Relaxed surfaces of TmAuSn (F-43m)

Miller indices refer to the conventional cell with roughly a = 6.6 Å. A slab's termination, or an adsorbate's site, needn't be the most stable one. Unless it was free, the lattice is the bulk crystal's, which may come from another functional.

A (110) slab (4 Au, 4 Sn and 4 Tm atoms), relaxed in RPBE:
12
Lattice="4.7649 0 0 0 6.7386 0 0 0 22.4474" pbc="T T F"
Sn 0 3.467 7.388
Au 2.382 1.774 7.674
Tm 0 0.014 7.761
Tm 2.382 3.301 10.017
Au 0 4.984 10.034
Sn 2.382 6.677 10
Au 2.382 1.615 12.413
Sn 0 3.307 12.447
Tm 0 6.67 12.43
Tm 2.382 3.383 14.687
Au 0 5.143 14.774
Sn 2.382 0.098 15.059

A (110) slab with H added as an adsorbate (8 Au, 1 H, 8 Sn and 8 Tm atoms), relaxed in RPBE with the first 12 atoms held:
25
Lattice="4.7649 6.7386 0 -4.7649 6.7386 0 0 0 22.4474" pbc="T T F"
Sn 0 3.467 6.138
Sn 0 10.206 6.138
Au -2.382 8.512 6.424
Au 2.382 8.512 6.424
Tm 0 0.014 6.511
Tm 0 6.753 6.511
Au 0 4.984 8.784
Sn -2.382 6.677 8.75
Sn 2.382 6.677 8.75
Tm -2.382 10.039 8.767
Tm 2.382 10.039 8.767
Au 0 11.723 8.784
Sn 0 3.273 11.063
Au -2.371 8.338 11.177
Au 2.371 8.338 11.177
Tm 0 13.379 11.187
Tm 0 6.625 11.279
Sn 0 10.005 11.258
Tm -2.04 3.496 13.424
Tm 2.04 3.496 13.424
Au 0 11.782 13.488
Sn -2.543 6.948 13.809
Sn 2.543 6.948 13.809
Au 0 5.627 13.962
H 0 3.714 14.537

A (110) slab with H added as an adsorbate (8 Au, 1 H, 8 Sn and 8 Tm atoms), relaxed in RPBE with the first 12 atoms held:
25
Lattice="4.7649 6.7386 0 -4.7649 6.7386 0 0 0 22.4474" pbc="T T F"
Sn 0 3.467 6.138
Sn 0 10.206 6.138
Au -2.382 8.512 6.424
Au 2.382 8.512 6.424
Tm 0 0.014 6.511
Tm 0 6.753 6.511
Au 0 4.984 8.784
Sn -2.382 6.677 8.75
Sn 2.382 6.677 8.75
Tm -2.382 10.039 8.767
Tm 2.382 10.039 8.767
Au 0 11.723 8.784
Sn 0.013 3.301 11.196
Tm -0.029 6.677 11.169
Au -2.382 8.345 11.162
Au 2.382 8.34 11.16
Sn -0.013 10.04 11.196
Tm 0.029 13.416 11.169
Au -0.037 5.056 13.516
Sn 2.382 6.59 13.52
Tm -2.382 9.983 13.514
Tm 2.382 10.093 13.468
Au 0.037 11.796 13.516
Sn -2.382 6.759 13.832
H 2.382 8.147 14.62

A (110) slab (8 Au, 8 Sn and 8 Tm atoms), relaxed in RPBE with the first 12 atoms held:
24
Lattice="4.7649 6.7386 0 -4.7649 6.7386 0 0 0 22.4474" pbc="T T F"
Sn 0 3.467 6.138
Sn 0 10.206 6.138
Au -2.382 8.512 6.424
Au 2.382 8.512 6.424
Tm 0 0.014 6.511
Tm 0 6.753 6.511
Au 0 4.984 8.784
Sn -2.382 6.677 8.75
Sn 2.382 6.677 8.75
Tm -2.382 10.039 8.767
Tm 2.382 10.039 8.767
Au 0 11.723 8.784
Sn 0 3.294 11.14
Au -2.352 8.338 11.173
Au 2.352 8.338 11.173
Sn 0 10.042 11.219
Tm 0 13.416 11.159
Tm 0 6.6 11.264
Tm -2.245 3.552 13.355
Tm 2.245 3.552 13.355
Au 0 11.867 13.488
Sn -2.535 6.969 13.85
Sn 2.535 6.969 13.85
Au 0 5.567 13.876
